Relaxed structures: P-3m1 Ti2O(0001) on P-62m TaN(10-11)

11 cells of Ti2O(0001) on 3 of TaN(10-11), with [1-100] along [1-210]; the film is strained by +1.7% and −0.9% in the plane and −0.2% along its normal. The learned potential PET-MAD placed the film on the substrate, for up to three pairs of terminations. DFT then relaxed up to 6 Å on each side of the interface, with the rest of the substrate held and the rest of the film rigid, and the same atoms of each slab alone.

The interface (45 N, 33 O, 45 Ta and 66 Ti atoms), relaxed in r2SCAN+rVV10:
189
Lattice="5.1927 0 0 -2.5964 16.0612 0 0 0 40.32" pbc="T T F"
N 0.972 4.712 7.205
N -1.625 10.066 7.205
N 0.972 15.419 7.205
Ta 0.039 3.071 7.804
Ta 2.635 8.425 7.804
Ta 0.039 13.779 7.804
N 0.6 1.016 7.991
N 3.196 6.369 7.991
N 0.6 11.723 7.991
Ta 2.591 0.841 8.085
Ta -0.005 6.194 8.085
Ta 2.591 11.548 8.085
Ta 2.62 4.362 8.46
Ta 0.024 9.716 8.46
Ta 2.62 15.07 8.46
N 3.585 2.397 9.005
N 0.989 7.751 9.005
N -1.608 13.105 9.005
N 1.011 3.247 9.578
N 3.607 8.601 9.578
N 1.011 13.955 9.578
Ta -0.003 1.418 10.108
Ta 2.594 6.772 10.108
Ta -0.003 12.125 10.108
N 3.156 4.728 10.507
Ta -0.011 4.753 10.5
N 0.559 10.082 10.507
Ta 2.585 10.106 10.5
N -2.037 15.435 10.507
Ta -0.011 15.46 10.5
Ta 2.6 2.679 10.906
Ta 0.004 8.033 10.906
Ta 2.6 13.387 10.906
N 3.611 0.853 11.467
N 1.015 6.207 11.467
N -1.582 11.56 11.467
N 1.013 1.682 12
N 3.61 7.036 12
N 1.013 12.39 12
Ta 2.596 5.2 12.55
Ta 0 10.553 12.55
Ta 2.596 15.907 12.55
Ta 0 3.152 12.957
N 3.153 3.152 12.957
N 0.557 8.506 12.957
Ta 2.596 8.506 12.957
N -2.039 13.86 12.957
Ta 0 13.86 12.957
Ta -0.006 6.463 13.342
Ta 2.592 1.094 13.372
Ta 2.591 11.825 13.371
N 1.019 4.637 13.888
N -1.581 9.996 13.897
N 1.018 15.329 13.936
N 3.611 5.454 14.415
N 1.011 10.815 14.438
N 1.013 0.087 14.474
Ta 2.593 3.631 14.965
Ta -0.003 8.973 14.964
Ta 2.596 14.326 15.052
N 0.56 6.923 15.349
Ta -0.001 1.583 15.414
N 3.155 1.57 15.388
Ta 2.591 6.926 15.371
Ta -0.002 12.284 15.428
N 3.155 12.279 15.427
Ta -0.006 4.9 15.764
Ta 2.59 10.222 15.789
Ta -0.007 15.592 15.863
N 1.037 3.097 16.284
N 3.647 8.404 16.273
N 1.031 13.75 16.405
N 3.579 3.935 16.812
N 1.003 9.198 16.802
N -1.611 14.604 16.98
Ta 2.603 2.096 17.419
Ta 0.014 7.352 17.412
Ta 2.591 12.651 17.521
N 0.513 5.376 17.804
N 3.096 10.62 17.818
N 3.135 0.058 17.875
Ta 2.562 5.383 17.889
Ta -0.06 10.599 17.858
Ta -0.015 0.127 17.963
Ta -0.018 3.373 18.103
Ta 2.584 8.55 18.093
Ta 0.021 13.974 18.276
N 1.11 1.8 18.913
N 3.728 6.935 18.905
N 1.052 12.051 18.91
Ti 2.51 0.659 19.857
Ti -0.204 5.563 19.893
Ti 2.318 10.432 19.937
Ti 2.351 3.637 20.169
Ti -0.307 8.509 20.151
Ti -0.299 2.13 20.438
Ti 2.292 6.951 20.387
Ti -0.325 11.635 20.458
Ti 2.041 13.037 20.507
Ti 2.164 15.5 20.678
Ti -0.649 14.305 20.824
Ti 3.095 2.471 22.55
Ti 0.466 3.998 22.461
Ti 3.071 5.437 22.492
Ti 0.431 6.954 22.474
Ti 3.071 8.478 22.48
Ti 0.537 9.886 22.496
Ti 0.591 1.038 22.646
Ti 3.1 11.379 22.574
Ti 0.497 15.729 22.737
Ti 0.505 12.821 22.787
Ti -2.114 14.23 22.919
O 3.966 4.002 23.824
O 1.349 5.469 23.798
O 3.93 6.942 23.799
O 1.355 8.395 23.815
O -1.223 9.859 23.844
O 1.363 2.584 23.875
O 1.374 11.285 23.922
O 3.987 1.122 23.965
O -1.222 12.723 24.017
O -1.209 15.726 24.045
O 1.336 14.267 24.063
Ti 2.239 4.04 25.149
Ti -0.357 5.485 25.132
Ti 2.236 6.933 25.128
Ti -0.362 8.376 25.14
Ti 2.236 1.14 25.229
Ti -0.355 2.595 25.181
Ti 2.236 9.826 25.169
Ti -0.36 11.271 25.206
Ti 2.233 12.746 25.234
Ti -0.367 14.233 25.263
Ti 2.234 15.726 25.252
Ti 0.541 1.1 27.421
Ti 3.138 2.56 27.421
Ti 0.541 4.02 27.421
Ti 3.138 5.48 27.421
Ti 0.541 6.94 27.421
Ti 3.138 8.4 27.421
Ti 0.541 9.861 27.421
Ti 3.138 11.321 27.421
Ti 0.541 12.781 27.421
Ti -2.055 14.241 27.421
Ti 0.541 15.701 27.421
O 3.997 1.101 28.712
O 1.401 2.561 28.712
O 3.997 4.021 28.712
O 1.401 5.481 28.712
O 3.997 6.941 28.712
O 1.401 8.401 28.712
O -1.196 9.861 28.712
O 1.401 11.322 28.712
O -1.195 12.782 28.712
O 1.401 14.242 28.712
O -1.195 15.702 28.712
Ti 2.27 1.098 29.969
Ti -0.326 2.558 29.969
Ti 2.27 4.018 29.969
Ti -0.326 5.478 29.969
Ti 2.27 6.938 29.969
Ti -0.326 8.399 29.969
Ti 2.27 9.859 29.969
Ti -0.326 11.319 29.969
Ti 2.27 12.779 29.969
Ti -0.326 14.239 29.969
Ti 2.27 15.699 29.969
Ti 0.559 1.096 32.314
Ti 3.155 2.556 32.314
Ti 0.559 4.016 32.314
Ti 3.155 5.476 32.314
Ti 0.559 6.936 32.314
Ti 3.155 8.396 32.314
Ti 0.559 9.857 32.314
Ti 3.156 11.317 32.314
Ti 0.559 12.777 32.314
Ti -2.037 14.237 32.314
Ti 0.559 15.697 32.314
O 4.042 1.096 33.197
O 1.446 2.556 33.197
O 4.042 4.016 33.197
O 1.446 5.476 33.197
O 4.042 6.936 33.197
O 1.446 8.397 33.197
O -1.15 9.857 33.197
O 1.446 11.317 33.197
O -1.15 12.777 33.197
O 1.446 14.237 33.197
O -1.15 15.697 33.197

The strained slab of P-3m1 Ti2O(0001) alone (33 O and 66 Ti atoms), relaxed in r2SCAN+rVV10:
99
Lattice="5.1927 0 0 -2.5964 16.0612 0 0 0 25.92" pbc="T T F"
Ti 1.978 1.238 6.568
Ti 4.578 2.697 6.568
Ti 1.979 4.16 6.567
Ti -0.618 5.618 6.568
Ti 1.981 7.079 6.568
Ti -0.617 8.54 6.568
Ti 1.979 9.997 6.568
Ti -0.614 11.459 6.567
Ti 1.978 12.92 6.568
Ti -0.617 14.379 6.568
Ti 1.98 15.839 6.568
Ti 0.285 1.238 8.755
Ti 2.882 2.698 8.753
Ti 0.285 4.158 8.754
Ti 2.881 5.618 8.755
Ti 0.285 7.078 8.753
Ti 2.881 8.538 8.755
Ti 0.285 9.998 8.755
Ti 2.882 11.458 8.753
Ti 0.285 12.919 8.755
Ti -2.311 14.379 8.754
Ti 0.285 15.839 8.754
O 3.746 1.238 10.06
O 1.15 2.698 10.06
O 3.746 4.158 10.06
O 1.149 5.618 10.06
O 3.746 7.078 10.06
O 1.15 8.538 10.06
O -1.447 9.999 10.06
O 1.15 11.459 10.06
O -1.447 12.918 10.06
O 1.15 14.379 10.06
O -1.447 15.839 10.06
Ti 2.014 1.237 11.352
Ti 4.61 2.698 11.352
Ti 2.013 4.158 11.352
Ti -0.583 5.618 11.352
Ti 2.013 7.078 11.352
Ti -0.583 8.538 11.352
Ti 2.014 9.998 11.352
Ti -0.583 11.458 11.352
Ti 2.014 12.918 11.352
Ti -0.583 14.378 11.352
Ti 2.013 15.839 11.352
Ti 0.326 1.237 13.576
Ti 2.923 2.697 13.576
Ti 0.326 4.157 13.576
Ti 2.923 5.617 13.576
Ti 0.326 7.077 13.576
Ti 2.923 8.537 13.576
Ti 0.326 9.997 13.576
Ti 2.923 11.457 13.576
Ti 0.326 12.917 13.576
Ti -2.27 14.377 13.576
Ti 0.326 15.838 13.576
O 3.782 1.238 14.867
O 1.186 2.698 14.867
O 3.782 4.158 14.867
O 1.186 5.618 14.867
O 3.782 7.078 14.867
O 1.186 8.538 14.867
O -1.411 9.998 14.867
O 1.186 11.458 14.867
O -1.41 12.918 14.867
O 1.186 14.379 14.867
O -1.41 15.839 14.867
Ti 2.055 1.235 16.124
Ti 4.651 2.695 16.124
Ti 2.055 4.155 16.124
Ti -0.541 5.615 16.124
Ti 2.055 7.075 16.124
Ti -0.541 8.535 16.124
Ti 2.055 9.995 16.124
Ti -0.541 11.456 16.124
Ti 2.055 12.916 16.124
Ti -0.541 14.376 16.124
Ti 2.055 15.836 16.124
Ti 0.344 1.232 18.469
Ti 2.941 2.693 18.469
Ti 0.344 4.153 18.469
Ti 2.941 5.613 18.469
Ti 0.344 7.073 18.469
Ti 2.941 8.533 18.469
Ti 0.344 9.993 18.469
Ti 2.941 11.453 18.469
Ti 0.344 12.913 18.469
Ti -2.252 14.373 18.469
Ti 0.344 15.834 18.469
O 3.827 1.233 19.351
O 1.231 2.693 19.351
O 3.827 4.153 19.351
O 1.231 5.613 19.351
O 3.827 7.073 19.351
O 1.231 8.533 19.351
O -1.365 9.993 19.351
O 1.231 11.454 19.351
O -1.365 12.914 19.351
O 1.231 14.374 19.351
O -1.365 15.834 19.351
